Relaxed structures from a DFT study of these cases:
- a 2-atom W cluster on bare MgO(100)
- a single W adatom on bare MgO(100)
- a 3-atom W cluster on bare MgO(100)
- a 4-atom W cluster on bare MgO(100)
- a 5-atom W cluster on bare MgO(100)
- a 6-atom W cluster on bare MgO(100)

They can include metastable forms and reference structures, such as a clean host or a free molecule. Learned potentials proposed many of the starting structures, and made any amorphous part.

A slab (Mg48O48W5, net moment 2 μB), relaxed in PBEsol with the first 32 atoms held:
101
Lattice="11.8655 0 0 0 11.8655 0 0 0 22.7" pbc="T T F"
O 1.465 1.476 2
O 4.431 1.476 2
O 7.398 1.476 2
O 10.364 1.476 2
Mg 2.948 2.96 2.04
Mg 5.915 2.96 2.04
Mg 8.881 2.96 2.04
Mg 11.847 2.96 2.04
O 1.465 4.443 2
O 4.431 4.443 2
O 7.398 4.443 2
O 10.364 4.443 2
Mg 2.948 5.926 2.04
Mg 5.915 5.926 2.04
Mg 8.881 5.926 2.04
Mg 11.847 5.926 2.04
O 1.465 7.409 2
O 4.431 7.409 2
O 7.398 7.409 2
O 10.364 7.409 2
Mg 2.948 8.892 2.04
Mg 5.915 8.892 2.04
Mg 8.881 8.892 2.04
Mg 11.847 8.892 2.04
O 1.465 10.376 2
O 4.431 10.376 2
O 7.398 10.376 2
O 10.364 10.376 2
Mg 2.948 11.859 2.04
Mg 5.915 11.859 2.04
Mg 8.881 11.859 2.04
Mg 11.847 11.859 2.04
Mg 1.417 1.453 4.132
Mg 4.449 1.466 4.085
Mg 7.405 1.479 4.141
Mg 10.358 1.48 4.141
O 8.872 2.96 4.119
Mg 10.372 4.44 4.148
Mg 1.437 4.46 4.135
Mg 4.459 4.476 4.125
Mg 7.414 4.451 4.134
O 5.923 5.933 4.127
O 8.884 5.935 4.118
Mg 1.462 7.403 4.15
Mg 4.434 7.418 4.136
Mg 7.412 7.419 4.121
Mg 10.37 7.403 4.137
O 2.95 8.898 4.126
O 5.921 8.903 4.121
O 8.881 8.891 4.12
O 11.843 8.886 4.123
Mg 1.453 10.362 4.14
Mg 4.433 10.37 4.14
Mg 7.405 10.371 4.127
Mg 10.354 10.364 4.123
O 11.842 11.847 4.13
O 8.867 11.851 4.118
O 2.957 0.024 4.177
O 5.896 0.011 4.152
O 2.956 2.945 4.155
O 0.005 2.957 4.164
O 5.889 2.954 4.164
O 2.953 5.904 4.163
O 11.859 5.917 4.15
Mg 2.938 2.973 6.104
O 10.303 1.447 6.205
Mg 8.879 2.962 6.236
O 7.434 4.466 6.237
O 10.335 4.465 6.221
Mg 8.896 5.934 6.229
Mg 5.991 6 6.232
O 1.458 7.42 6.245
O 7.42 7.432 6.246
O 4.461 7.453 6.23
Mg 2.946 8.886 6.238
Mg 5.926 8.9 6.227
Mg 8.886 8.888 6.228
Mg 11.841 8.876 6.237
O 1.45 10.339 6.243
O 10.337 10.348 6.241
Mg 8.87 11.852 6.229
O 1.385 1.354 6.306
O 7.392 1.468 6.253
Mg 6.03 2.998 6.315
O 4.534 4.507 6.273
Mg 11.812 5.95 6.32
O 10.361 7.414 6.262
O 4.448 10.379 6.255
O 7.402 10.37 6.258
Mg 2.935 11.734 6.297
Mg 5.969 11.815 6.252
Mg 11.749 11.786 6.251
O 1.484 4.452 6.354
Mg 2.975 6.046 6.352
O 4.464 1.475 6.504
Mg 11.673 2.953 6.469
W 1.518 1.572 8.406
W 3.953 2.082 8.417
W 1.951 3.995 8.392
W 4.329 4.347 8.411
W 0.077 3.04 9.52

A slab (Mg48O48W5, net moment 2 μB), relaxed in rev-vdW-DF2 with the first 32 atoms held:
101
Lattice="11.8655 0 0 0 11.8655 0 0 0 22.7" pbc="T T F"
O 1.465 1.476 2
O 4.431 1.476 2
O 7.398 1.476 2
O 10.364 1.476 2
Mg 2.948 2.96 2.04
Mg 5.915 2.96 2.04
Mg 8.881 2.96 2.04
Mg 11.847 2.96 2.04
O 1.465 4.443 2
O 4.431 4.443 2
O 7.398 4.443 2
O 10.364 4.443 2
Mg 2.948 5.926 2.04
Mg 5.915 5.926 2.04
Mg 8.881 5.926 2.04
Mg 11.847 5.926 2.04
O 1.465 7.409 2
O 4.431 7.409 2
O 7.398 7.409 2
O 10.364 7.409 2
Mg 2.948 8.892 2.04
Mg 5.915 8.892 2.04
Mg 8.881 8.892 2.04
Mg 11.847 8.892 2.04
O 1.465 10.376 2
O 4.431 10.376 2
O 7.398 10.376 2
O 10.364 10.376 2
Mg 2.948 11.859 2.04
Mg 5.915 11.859 2.04
Mg 8.881 11.859 2.04
Mg 11.847 11.859 2.04
Mg 1.421 1.456 4.15
Mg 4.448 1.467 4.094
O 8.873 2.96 4.136
Mg 4.456 4.474 4.144
Mg 7.414 4.451 4.15
O 5.922 5.932 4.143
O 8.884 5.934 4.135
Mg 7.411 7.419 4.137
O 2.95 8.898 4.142
O 5.92 8.903 4.138
O 8.881 8.892 4.138
O 11.844 8.887 4.14
Mg 7.404 10.372 4.145
Mg 10.354 10.365 4.14
O 11.843 11.849 4.146
O 8.867 11.852 4.136
O 2.957 0.024 4.193
O 5.896 0.011 4.171
Mg 7.404 1.479 4.158
Mg 10.358 1.48 4.157
O 2.956 2.945 4.18
O 0.005 2.957 4.178
O 5.888 2.953 4.181
Mg 10.371 4.44 4.165
Mg 1.439 4.458 4.152
O 2.952 5.904 4.179
O 11.859 5.917 4.165
Mg 1.463 7.402 4.166
Mg 4.433 7.417 4.153
Mg 10.369 7.404 4.153
Mg 1.454 10.361 4.155
Mg 4.433 10.369 4.157
Mg 2.942 2.971 6.148
O 10.31 1.449 6.234
O 10.339 4.462 6.249
O 1.391 1.365 6.344
O 7.391 1.471 6.283
Mg 6.022 2.998 6.348
Mg 8.879 2.962 6.272
O 4.527 4.502 6.306
O 7.431 4.465 6.264
Mg 8.895 5.933 6.266
Mg 5.986 5.994 6.259
O 1.459 7.418 6.274
O 4.46 7.448 6.258
O 7.418 7.43 6.275
O 10.361 7.414 6.292
Mg 2.946 8.886 6.275
Mg 5.925 8.9 6.266
Mg 8.886 8.889 6.266
Mg 11.842 8.877 6.275
O 1.451 10.344 6.272
O 4.444 10.38 6.284
O 7.402 10.371 6.288
O 10.34 10.351 6.272
Mg 2.934 11.743 6.324
Mg 5.965 11.819 6.29
Mg 11.757 11.79 6.278
Mg 8.872 11.854 6.267
O 1.479 4.447 6.389
Mg 2.975 6.036 6.386
Mg 11.813 5.95 6.351
O 4.458 1.477 6.546
Mg 11.686 2.952 6.489
W 1.5 1.573 8.491
W 3.948 2.083 8.489
W 1.94 4.001 8.461
W 4.328 4.356 8.501
W 0.045 3.056 9.6

A slab (Mg48O48W5), relaxed in PBEsol with the first 32 atoms held:
101
Lattice="11.8655 0 0 0 11.8655 0 0 0 22.7" pbc="T T F"
O 1.465 1.476 2
O 4.431 1.476 2
O 7.398 1.476 2
O 10.364 1.476 2
Mg 2.948 2.96 2.04
Mg 5.915 2.96 2.04
Mg 8.881 2.96 2.04
Mg 11.847 2.96 2.04
O 1.465 4.443 2
O 4.431 4.443 2
O 7.398 4.443 2
O 10.364 4.443 2
Mg 2.948 5.926 2.04
Mg 5.915 5.926 2.04
Mg 8.881 5.926 2.04
Mg 11.847 5.926 2.04
O 1.465 7.409 2
O 4.431 7.409 2
O 7.398 7.409 2
O 10.364 7.409 2
Mg 2.948 8.892 2.04
Mg 5.915 8.892 2.04
Mg 8.881 8.892 2.04
Mg 11.847 8.892 2.04
O 1.465 10.376 2
O 4.431 10.376 2
O 7.398 10.376 2
O 10.364 10.376 2
Mg 2.948 11.859 2.04
Mg 5.915 11.859 2.04
Mg 8.881 11.859 2.04
Mg 11.847 11.859 2.04
Mg 1.471 1.476 4.121
Mg 4.435 1.476 4.124
Mg 7.394 1.476 4.125
Mg 10.358 1.476 4.121
O 2.955 2.956 4.118
O 5.915 2.956 4.122
O 8.874 2.956 4.118
O 11.847 2.959 4.116
Mg 1.472 4.435 4.137
Mg 4.439 4.434 4.127
Mg 7.391 4.434 4.127
Mg 10.357 4.435 4.137
O 5.915 5.921 4.122
Mg 1.469 7.409 4.144
Mg 4.436 7.409 4.138
Mg 7.394 7.409 4.138
Mg 10.36 7.409 4.145
O 2.938 8.883 4.15
O 5.915 8.898 4.121
O 8.891 8.883 4.15
Mg 1.472 10.383 4.136
Mg 4.439 10.384 4.127
Mg 7.391 10.384 4.127
Mg 10.357 10.383 4.137
O 2.955 11.862 4.118
O 5.915 11.863 4.122
O 8.874 11.862 4.118
O 11.847 11.86 4.116
O 2.938 5.935 4.15
O 8.891 5.935 4.15
O 11.847 5.957 4.216
O 11.847 8.862 4.216
Mg 2.956 0.012 6.22
Mg 5.914 0.001 6.223
Mg 8.873 0.011 6.22
Mg 11.847 0.031 6.211
O 1.466 1.476 6.25
O 10.363 1.476 6.25
Mg 2.956 2.941 6.22
Mg 8.873 2.941 6.22
Mg 11.847 2.922 6.211
Mg 5.915 2.952 6.223
O 1.495 4.393 6.212
O 4.453 4.421 6.248
O 7.377 4.421 6.248
O 10.334 4.393 6.212
Mg 5.915 5.928 6.23
O 4.452 7.409 6.24
O 7.377 7.409 6.24
Mg 5.915 8.89 6.23
O 1.495 10.426 6.212
O 4.453 10.397 6.248
O 7.376 10.397 6.248
O 10.334 10.426 6.212
O 4.433 1.476 6.256
O 7.396 1.476 6.256
Mg 3.031 5.856 6.253
Mg 8.798 5.856 6.253
Mg 3.031 8.962 6.253
Mg 8.798 8.962 6.253
Mg 11.847 5.725 6.354
Mg 11.847 9.094 6.354
O 1.619 7.409 6.461
O 10.21 7.409 6.46
W 1.202 7.409 8.442
W 10.626 7.409 8.442
W 11.847 5.66 9.618
W 11.847 9.159 9.618
W 11.847 7.409 11.09

A slab (Mg48O48W5), relaxed in rev-vdW-DF2 with the first 32 atoms held:
101
Lattice="11.8655 0 0 0 11.8655 0 0 0 22.7" pbc="T T F"
O 1.465 1.476 2
O 4.431 1.476 2
O 7.398 1.476 2
O 10.364 1.476 2
Mg 2.948 2.96 2.04
Mg 5.915 2.96 2.04
Mg 8.881 2.96 2.04
Mg 11.847 2.96 2.04
O 1.465 4.443 2
O 4.431 4.443 2
O 7.398 4.443 2
O 10.364 4.443 2
Mg 2.948 5.926 2.04
Mg 5.915 5.926 2.04
Mg 8.881 5.926 2.04
Mg 11.847 5.926 2.04
O 1.465 7.409 2
O 4.431 7.409 2
O 7.398 7.409 2
O 10.364 7.409 2
Mg 2.948 8.892 2.04
Mg 5.915 8.892 2.04
Mg 8.881 8.892 2.04
Mg 11.847 8.892 2.04
O 1.465 10.376 2
O 4.431 10.376 2
O 7.398 10.376 2
O 10.364 10.376 2
Mg 2.948 11.859 2.04
Mg 5.915 11.859 2.04
Mg 8.881 11.859 2.04
Mg 11.847 11.859 2.04
Mg 1.471 1.476 4.137
Mg 4.434 1.476 4.141
Mg 7.395 1.476 4.141
Mg 10.358 1.476 4.137
O 2.955 2.957 4.136
O 5.915 2.956 4.139
O 8.874 2.957 4.136
O 11.847 2.959 4.134
Mg 4.438 4.435 4.143
Mg 7.391 4.435 4.143
O 5.915 5.921 4.139
O 5.915 8.897 4.139
Mg 4.438 10.383 4.143
Mg 7.391 10.383 4.143
O 2.955 11.862 4.136
O 5.915 11.863 4.139
O 8.874 11.862 4.136
O 11.847 11.86 4.134
Mg 1.471 4.436 4.156
Mg 10.358 4.436 4.156
O 2.937 5.936 4.167
O 8.892 5.936 4.167
O 11.847 5.957 4.232
Mg 1.468 7.409 4.156
Mg 4.436 7.409 4.155
Mg 7.393 7.409 4.155
Mg 10.361 7.409 4.157
O 2.937 8.883 4.167
O 8.892 8.883 4.167
O 11.847 8.861 4.232
Mg 1.471 10.382 4.156
Mg 10.358 10.382 4.156
Mg 11.848 0.028 6.249
Mg 11.847 2.925 6.249
O 1.493 4.399 6.245
O 10.336 4.399 6.245
O 1.493 10.419 6.245
O 10.336 10.419 6.245
Mg 2.955 0.01 6.259
Mg 5.915 0.001 6.263
Mg 8.874 0.01 6.259
O 1.466 1.476 6.281
O 4.433 1.476 6.286
O 7.397 1.476 6.286
O 10.363 1.476 6.281
Mg 2.955 2.943 6.259
Mg 8.874 2.942 6.259
Mg 5.915 2.952 6.263
O 4.451 4.424 6.279
O 7.378 4.424 6.279
Mg 3.028 5.86 6.287
Mg 5.915 5.928 6.269
Mg 8.801 5.859 6.288
O 4.449 7.409 6.27
O 7.38 7.409 6.27
Mg 5.915 8.89 6.269
Mg 3.028 8.959 6.287
Mg 8.801 8.959 6.287
O 4.451 10.394 6.278
O 7.378 10.395 6.279
Mg 11.847 5.738 6.391
Mg 11.847 9.08 6.391
O 1.605 7.409 6.506
O 10.224 7.409 6.506
W 1.208 7.409 8.521
W 10.621 7.409 8.52
W 11.847 5.649 9.704
W 11.847 9.169 9.704
W 11.847 7.409 11.188

A slab (Mg48O48W6), relaxed in r2SCAN+rVV10 with the first 32 atoms held:
102
Lattice="11.8655 0 0 0 11.8655 0 0 0 22.7" pbc="T T F"
O 1.465 1.476 2
O 4.431 1.476 2
O 7.398 1.476 2
O 10.364 1.476 2
Mg 2.948 2.96 2.04
Mg 5.915 2.96 2.04
Mg 8.881 2.96 2.04
Mg 11.847 2.96 2.04
O 1.465 4.443 2
O 4.431 4.443 2
O 7.398 4.443 2
O 10.364 4.443 2
Mg 2.948 5.926 2.04
Mg 5.915 5.926 2.04
Mg 8.881 5.926 2.04
Mg 11.847 5.926 2.04
O 1.465 7.409 2
O 4.431 7.409 2
O 7.398 7.409 2
O 10.364 7.409 2
Mg 2.948 8.892 2.04
Mg 5.915 8.892 2.04
Mg 8.881 8.892 2.04
Mg 11.847 8.892 2.04
O 1.465 10.376 2
O 4.431 10.376 2
O 7.398 10.376 2
O 10.364 10.376 2
Mg 2.948 11.859 2.04
Mg 5.915 11.859 2.04
Mg 8.881 11.859 2.04
Mg 11.847 11.859 2.04
Mg 1.471 1.48 4.12
Mg 4.431 1.482 4.105
Mg 7.391 1.482 4.119
Mg 10.364 1.476 4.143
O 2.952 2.968 4.105
O 5.91 2.969 4.104
O 8.887 2.954 4.13
O 11.841 2.954 4.128
Mg 1.473 4.449 4.11
Mg 4.431 4.446 4.11
Mg 7.39 4.449 4.11
Mg 10.364 4.446 4.12
O 2.951 5.926 4.11
O 5.911 5.926 4.11
O 8.877 5.926 4.109
O 11.851 5.926 4.11
Mg 1.473 7.403 4.11
Mg 4.432 7.406 4.11
Mg 7.39 7.403 4.11
Mg 10.364 7.406 4.12
O 2.953 8.883 4.104
O 5.911 8.884 4.104
O 8.887 8.898 4.128
O 11.841 8.898 4.13
Mg 1.472 10.37 4.119
Mg 4.432 10.37 4.105
Mg 7.391 10.371 4.12
Mg 10.364 10.376 4.143
O 2.952 11.859 4.102
O 5.911 11.859 4.101
O 8.904 11.86 4.192
O 11.824 11.858 4.192
O 1.516 1.505 6.185
O 4.431 1.478 6.22
O 7.342 1.508 6.183
Mg 0.043 3.03 6.206
Mg 2.964 2.964 6.19
Mg 5.897 2.965 6.189
Mg 8.82 3.03 6.212
O 4.431 4.444 6.226
O 1.48 4.46 6.222
O 7.382 4.461 6.222
O 10.364 4.464 6.22
Mg 2.954 5.926 6.194
Mg 5.908 5.926 6.194
Mg 8.883 5.926 6.196
Mg 11.845 5.926 6.195
O 1.48 7.391 6.222
O 4.432 7.407 6.227
O 7.383 7.392 6.222
O 10.364 7.388 6.22
Mg 0.043 8.822 6.212
Mg 8.82 8.821 6.206
Mg 2.966 8.887 6.189
Mg 5.899 8.888 6.191
O 1.52 10.344 6.183
O 7.347 10.347 6.185
O 4.432 10.375 6.22
Mg 2.984 11.859 6.18
Mg 5.879 11.859 6.18
Mg 8.682 0 6.33
Mg 0.18 11.852 6.331
O 10.367 1.633 6.385
O 10.361 10.219 6.385
W 10.379 1.136 8.406
W 10.349 10.715 8.406
W 8.658 0.099 10.08
W 0.203 11.752 10.081
W 10.436 1.368 10.954
W 10.29 10.484 10.955

A slab (Mg48O48W6, net moment 2 μB), relaxed in r2SCAN+rVV10 with the first 32 atoms held:
102
Lattice="11.8655 0 0 0 11.8655 0 0 0 22.7" pbc="T T F"
O 1.465 1.476 2
O 4.431 1.476 2
O 7.398 1.476 2
O 10.364 1.476 2
Mg 2.948 2.96 2.04
Mg 5.915 2.96 2.04
Mg 8.881 2.96 2.04
Mg 11.847 2.96 2.04
O 1.465 4.443 2
O 4.431 4.443 2
O 7.398 4.443 2
O 10.364 4.443 2
Mg 2.948 5.926 2.04
Mg 5.915 5.926 2.04
Mg 8.881 5.926 2.04
Mg 11.847 5.926 2.04
O 1.465 7.409 2
O 4.431 7.409 2
O 7.398 7.409 2
O 10.364 7.409 2
Mg 2.948 8.892 2.04
Mg 5.915 8.892 2.04
Mg 8.881 8.892 2.04
Mg 11.847 8.892 2.04
O 1.465 10.376 2
O 4.431 10.376 2
O 7.398 10.376 2
O 10.364 10.376 2
Mg 2.948 11.859 2.04
Mg 5.915 11.859 2.04
Mg 8.881 11.859 2.04
Mg 11.847 11.859 2.04
O 8.888 0.004 4.125
Mg 1.484 1.496 4.139
Mg 4.445 1.48 4.121
Mg 7.399 1.474 4.124
Mg 10.355 1.483 4.12
O 8.893 2.949 4.134
O 2.962 2.972 4.106
O 5.926 2.966 4.109
Mg 7.399 4.446 4.117
Mg 10.363 4.444 4.13
Mg 1.466 4.452 4.126
Mg 4.448 4.461 4.102
O 2.953 5.936 4.111
O 5.918 5.931 4.11
O 8.876 5.919 4.111
O 11.844 5.925 4.112
Mg 1.464 7.408 4.125
Mg 4.432 7.411 4.119
Mg 7.393 7.405 4.112
Mg 10.354 7.398 4.114
O 2.936 8.905 4.138
O 5.907 8.889 4.112
O 8.862 8.874 4.094
O 11.857 8.899 4.12
Mg 10.333 10.347 4.096
Mg 1.472 10.365 4.113
Mg 4.433 10.372 4.129
Mg 7.389 10.368 4.116
O 5.914 11.856 4.112
O 11.861 0.005 4.173
O 11.842 2.937 4.17
O 2.928 11.853 4.164
O 10.302 10.309 6.107
O 4.482 1.499 6.204
O 7.397 1.474 6.228
Mg 5.934 2.963 6.203
Mg 8.839 2.986 6.223
Mg 3.053 3.061 6.167
O 7.395 4.447 6.232
O 1.486 4.483 6.208
O 4.463 4.474 6.212
O 10.342 4.46 6.219
Mg 2.948 5.945 6.208
Mg 5.92 5.933 6.202
Mg 8.874 5.927 6.204
Mg 11.849 5.937 6.211
O 1.457 7.408 6.223
O 4.435 7.407 6.232
O 7.391 7.404 6.227
O 10.347 7.385 6.219
Mg 2.973 8.849 6.244
Mg 11.783 8.824 6.224
Mg 5.913 8.888 6.207
Mg 8.859 8.873 6.198
O 4.442 10.364 6.224
O 7.372 10.36 6.219
Mg 11.716 11.726 6.183
Mg 8.818 11.798 6.246
Mg 5.93 11.862 6.207
O 1.634 1.61 6.259
Mg 11.826 3.084 6.324
Mg 3.075 11.861 6.29
O 10.28 1.461 6.417
O 1.445 10.3 6.412
W 1.395 1.44 8.289
W 1.117 10.921 8.538
W 10.967 1.035 8.552
W 11.332 11.213 10.342
W 2.058 0.297 10.447
W 0.116 1.56 10.849

A slab (Mg48O48W6), relaxed in r2SCAN+rVV10 with the first 32 atoms held:
102
Lattice="11.8655 0 0 0 11.8655 0 0 0 22.7" pbc="T T F"
O 1.465 1.476 2
O 4.431 1.476 2
O 7.398 1.476 2
O 10.364 1.476 2
Mg 2.948 2.96 2.04
Mg 5.915 2.96 2.04
Mg 8.881 2.96 2.04
Mg 11.847 2.96 2.04
O 1.465 4.443 2
O 4.431 4.443 2
O 7.398 4.443 2
O 10.364 4.443 2
Mg 2.948 5.926 2.04
Mg 5.915 5.926 2.04
Mg 8.881 5.926 2.04
Mg 11.847 5.926 2.04
O 1.465 7.409 2
O 4.431 7.409 2
O 7.398 7.409 2
O 10.364 7.409 2
Mg 2.948 8.892 2.04
Mg 5.915 8.892 2.04
Mg 8.881 8.892 2.04
Mg 11.847 8.892 2.04
O 1.465 10.376 2
O 4.431 10.376 2
O 7.398 10.376 2
O 10.364 10.376 2
Mg 2.948 11.859 2.04
Mg 5.915 11.859 2.04
Mg 8.881 11.859 2.04
Mg 11.847 11.859 2.04
Mg 1.447 1.475 4.118
Mg 4.401 1.501 4.116
Mg 7.427 1.495 4.115
Mg 10.361 1.48 4.127
O 2.949 2.976 4.133
O 8.88 2.954 4.117
O 11.842 2.963 4.103
Mg 1.454 4.446 4.114
Mg 10.364 4.44 4.115
Mg 4.431 4.45 4.125
Mg 7.413 4.454 4.114
O 2.955 5.925 4.128
O 5.904 5.924 4.131
O 8.894 5.936 4.096
O 11.85 5.929 4.105
Mg 1.458 7.407 4.113
Mg 4.438 7.404 4.141
Mg 7.4 7.401 4.127
Mg 10.374 7.401 4.104
O 2.961 8.9 4.138
O 8.881 8.89 4.115
O 11.852 8.887 4.107
Mg 1.458 10.375 4.125
Mg 4.415 10.361 4.094
Mg 7.421 10.355 4.113
Mg 10.37 10.376 4.117
O 2.961 11.842 4.143
O 5.909 11.847 4.133
O 8.866 11.851 4.138
O 11.843 11.852 4.107
O 5.907 2.956 4.163
O 5.908 8.914 4.157
Mg 5.926 0.015 6.094
O 7.45 4.487 6.14
O 1.404 1.473 6.183
O 4.334 1.488 6.173
O 10.374 1.484 6.214
Mg 11.824 2.961 6.207
O 1.438 4.463 6.195
O 10.376 4.451 6.223
Mg 8.903 5.92 6.192
Mg 11.84 5.92 6.201
Mg 2.901 5.962 6.213
O 1.45 7.409 6.225
O 4.42 7.406 6.233
O 7.429 7.397 6.22
O 10.382 7.396 6.216
Mg 2.901 8.848 6.227
Mg 8.945 8.834 6.19
Mg 11.848 8.887 6.202
O 1.451 10.355 6.222
O 10.388 10.352 6.206
Mg 11.833 11.858 6.209
O 7.451 1.478 6.252
Mg 2.811 2.961 6.254
Mg 8.922 3 6.279
Mg 6.025 3.066 6.297
Mg 5.969 5.95 6.279
Mg 5.932 8.8 6.311
O 7.452 10.305 6.262
Mg 2.82 11.862 6.298
Mg 8.981 11.852 6.294
O 4.418 4.513 6.361
O 4.402 10.341 6.438
W 4.609 1.514 8.26
W 6.928 1.053 8.367
W 7.243 10.57 8.404
W 4.957 10.893 8.408
W 4.37 4.051 8.5
W 6.287 3.343 9.357

A slab (Mg48O48W6), relaxed in r2SCAN+rVV10 with the first 32 atoms held:
102
Lattice="11.8655 0 0 0 11.8655 0 0 0 22.7" pbc="T T F"
O 1.465 1.476 2
O 4.431 1.476 2
O 7.398 1.476 2
O 10.364 1.476 2
Mg 2.948 2.96 2.04
Mg 5.915 2.96 2.04
Mg 8.881 2.96 2.04
Mg 11.847 2.96 2.04
O 1.465 4.443 2
O 4.431 4.443 2
O 7.398 4.443 2
O 10.364 4.443 2
Mg 2.948 5.926 2.04
Mg 5.915 5.926 2.04
Mg 8.881 5.926 2.04
Mg 11.847 5.926 2.04
O 1.465 7.409 2
O 4.431 7.409 2
O 7.398 7.409 2
O 10.364 7.409 2
Mg 2.948 8.892 2.04
Mg 5.915 8.892 2.04
Mg 8.881 8.892 2.04
Mg 11.847 8.892 2.04
O 1.465 10.376 2
O 4.431 10.376 2
O 7.398 10.376 2
O 10.364 10.376 2
Mg 2.948 11.859 2.04
Mg 5.915 11.859 2.04
Mg 8.881 11.859 2.04
Mg 11.847 11.859 2.04
Mg 1.465 1.477 4.146
Mg 4.437 1.472 4.122
Mg 7.398 1.47 4.106
Mg 10.358 1.472 4.123
O 5.918 2.96 4.104
O 8.877 2.96 4.104
Mg 1.465 4.442 4.144
Mg 4.437 4.447 4.123
Mg 7.398 4.449 4.106
Mg 10.358 4.447 4.124
O 2.942 5.92 4.133
O 5.919 5.934 4.107
O 8.877 5.935 4.107
O 11.854 5.92 4.133
Mg 1.465 7.412 4.123
Mg 4.439 7.415 4.112
Mg 7.398 7.412 4.112
Mg 10.356 7.415 4.112
O 2.953 8.892 4.111
O 5.918 8.892 4.112
O 8.877 8.892 4.112
O 11.842 8.892 4.111
Mg 1.465 10.373 4.122
Mg 4.439 10.37 4.112
Mg 7.398 10.373 4.112
Mg 10.356 10.37 4.112
O 8.876 11.85 4.106
O 2.942 11.864 4.132
O 5.919 11.85 4.106
O 11.853 11.864 4.132
O 0.005 2.96 4.196
O 2.925 2.96 4.195
O 4.487 1.447 6.188
O 10.309 1.447 6.188
O 7.398 1.476 6.224
Mg 5.953 2.959 6.182
Mg 8.842 2.959 6.182
O 7.398 4.444 6.224
O 4.485 4.472 6.19
O 10.31 4.472 6.19
Mg 5.931 5.931 6.195
Mg 8.864 5.931 6.195
Mg 3.01 5.998 6.215
Mg 11.786 5.998 6.215
O 1.465 7.434 6.223
O 4.447 7.427 6.227
O 7.398 7.411 6.232
O 10.348 7.427 6.227
Mg 2.945 8.893 6.2
Mg 5.92 8.892 6.199
Mg 8.875 8.892 6.2
Mg 11.85 8.893 6.2
O 1.465 10.352 6.223
O 4.447 10.358 6.227
O 7.398 10.374 6.232
O 10.349 10.358 6.227
Mg 3.009 11.787 6.215
Mg 11.786 11.787 6.214
Mg 5.931 11.853 6.195
Mg 8.864 11.853 6.195
Mg 3.156 2.957 6.346
Mg 11.639 2.958 6.345
O 1.465 1.313 6.391
O 1.466 4.609 6.399
W 1.464 1.812 8.411
W 1.466 4.099 8.411
W 3.178 2.936 10.084
W 11.627 2.958 10.095
W 1.464 1.573 10.962
W 1.478 4.328 10.957

A slab (Mg48O48W6), relaxed in PBEsol with the first 32 atoms held:
102
Lattice="11.8655 0 0 0 11.8655 0 0 0 22.7" pbc="T T F"
O 1.465 1.476 2
O 4.431 1.476 2
O 7.398 1.476 2
O 10.364 1.476 2
Mg 2.948 2.96 2.04
Mg 5.915 2.96 2.04
Mg 8.881 2.96 2.04
Mg 11.847 2.96 2.04
O 1.465 4.443 2
O 4.431 4.443 2
O 7.398 4.443 2
O 10.364 4.443 2
Mg 2.948 5.926 2.04
Mg 5.915 5.926 2.04
Mg 8.881 5.926 2.04
Mg 11.847 5.926 2.04
O 1.465 7.409 2
O 4.431 7.409 2
O 7.398 7.409 2
O 10.364 7.409 2
Mg 2.948 8.892 2.04
Mg 5.915 8.892 2.04
Mg 8.881 8.892 2.04
Mg 11.847 8.892 2.04
O 1.465 10.376 2
O 4.431 10.376 2
O 7.398 10.376 2
O 10.364 10.376 2
Mg 2.948 11.859 2.04
Mg 5.915 11.859 2.04
Mg 8.881 11.859 2.04
Mg 11.847 11.859 2.04
Mg 1.45 1.475 4.134
Mg 4.401 1.5 4.127
Mg 7.43 1.493 4.125
Mg 10.361 1.478 4.142
O 2.95 2.976 4.147
O 8.879 2.954 4.132
O 11.842 2.963 4.116
Mg 1.455 4.446 4.129
Mg 10.365 4.441 4.128
Mg 4.43 4.451 4.135
Mg 7.413 4.457 4.128
O 2.955 5.923 4.144
O 5.903 5.922 4.148
O 8.893 5.936 4.11
O 11.849 5.93 4.117
Mg 1.46 7.407 4.128
Mg 7.396 7.402 4.146
Mg 10.373 7.403 4.117
O 8.881 8.889 4.128
O 11.853 8.887 4.12
Mg 1.458 10.375 4.141
Mg 4.414 10.359 4.096
Mg 7.421 10.354 4.126
Mg 10.368 10.376 4.132
O 5.908 11.847 4.148
O 11.844 11.853 4.119
O 5.909 2.956 4.178
Mg 4.439 7.403 4.162
O 2.961 8.901 4.155
O 5.904 8.915 4.173
O 2.964 11.84 4.158
O 8.865 11.853 4.151
Mg 5.93 0.009 6.12
O 1.404 1.472 6.213
O 4.341 1.485 6.19
O 10.377 1.486 6.244
Mg 11.825 2.962 6.23
O 1.432 4.465 6.223
O 7.454 4.489 6.173
Mg 8.904 5.926 6.217
Mg 11.838 5.923 6.223
Mg 2.9 5.96 6.248
O 10.381 7.397 6.245
Mg 8.944 8.837 6.221
Mg 11.846 8.887 6.226
O 10.389 10.352 6.235
Mg 11.833 11.857 6.232
O 7.463 1.483 6.295
Mg 2.808 2.965 6.293
Mg 8.928 3.002 6.301
Mg 6.023 3.068 6.311
O 10.376 4.453 6.253
Mg 5.965 5.948 6.325
O 1.447 7.408 6.257
O 4.419 7.403 6.265
O 7.428 7.397 6.256
Mg 2.897 8.846 6.264
O 7.451 10.303 6.278
O 1.448 10.355 6.252
Mg 8.982 11.848 6.335
Mg 2.821 11.861 6.336
O 4.414 4.511 6.407
Mg 5.928 8.802 6.353
O 4.389 10.331 6.515
W 4.626 1.567 8.258
W 6.943 1.079 8.382
W 7.219 10.583 8.421
W 4.961 10.928 8.439
W 4.362 4.027 8.53
W 6.338 3.387 9.299
